Relaxed point defects in Er16Ru3Rh3Pt42 (R3m)

Each is one defect in a periodic cell, named by the atoms that it adds and removes. Nearby atoms may have rearranged, and its site needn't be the most stable one. Unless it was free, the lattice is the bulk crystal's, which may come from another functional.

One interstitial C atom (CEr16Pt42Rh3Ru3), relaxed in r2SCAN with the lattice free:
65
Lattice="0 -6.637 9.3836 -5.7478 3.3185 9.3836 0 0 -28.1508" pbc="T T T"
Pt -1.436 -0.808 -19.954
Pt -1.431 -2.495 -17.63
Pt -2.895 0.041 -17.63
Pt -1.437 -4.152 -15.287
Er -2.866 -1.634 -15.266
Pt -4.333 0.864 -15.287
Pt -1.44 -5.783 -12.918
Pt -2.885 -3.296 -12.91
Pt -4.316 -0.819 -12.91
Pt -1.441 -0.811 -12.919
Pt -5.747 1.676 -12.918
Er -2.875 -4.955 -10.584
Rh -4.29 -2.456 -10.55
Pt -1.446 -2.473 -10.571
Er -5.747 0.019 -10.584
Pt -2.883 0.015 -10.571
C -5.747 -3.297 -9.326
Ru -4.312 -4.125 -8.193
Pt -1.463 -4.117 -8.246
Ru -5.747 -1.64 -8.193
Er -2.859 -1.629 -8.232
Pt -4.315 0.823 -8.246
Pt -1.445 -5.78 -5.893
Er -5.747 -3.297 -5.857
Pt -2.895 -3.283 -5.904
Pt -4.309 -0.834 -5.904
Pt -1.434 -0.807 -5.876
Pt -5.747 1.671 -5.893
Er -2.868 -4.959 -3.542
Pt -4.306 -2.465 -3.534
Pt -1.429 -2.457 -3.527
Er -5.747 0.027 -3.542
Pt -2.86 0.022 -3.527
Pt -4.31 -4.127 -1.187
Pt -1.436 -4.115 -1.188
Pt -5.747 -1.637 -1.187
Er -2.871 -1.636 -1.2
Pt -4.3 0.846 -1.188
Pt -2.851 -3.278 1.137
Pt -4.283 -0.799 1.137
Pt -1.44 -5.783 1.157
Er -5.747 -3.297 1.159
Ru -1.434 -0.807 1.19
Pt -5.747 1.676 1.157
Er -2.879 -4.952 3.501
Pt -4.301 -2.462 3.49
Pt -1.413 -2.455 3.48
Er -5.747 0.014 3.501
Pt -2.851 0.035 3.48
Pt -4.305 -4.129 5.848
Pt -5.747 -1.632 5.848
Er -2.878 -1.64 5.841
Pt -1.43 -4.138 5.857
Pt -4.317 0.862 5.857
Rh -1.456 -5.774 8.217
Er -5.747 -3.297 8.185
Pt -2.863 -3.303 8.196
Pt -4.31 -0.796 8.196
Rh -5.747 1.658 8.217
Er -2.887 -4.948 10.535
Pt -4.306 -2.465 10.541
Er -5.747 0.005 10.535
Pt -4.312 -4.125 12.891
Pt -5.747 -1.64 12.891
Er -5.747 -3.297 15.248
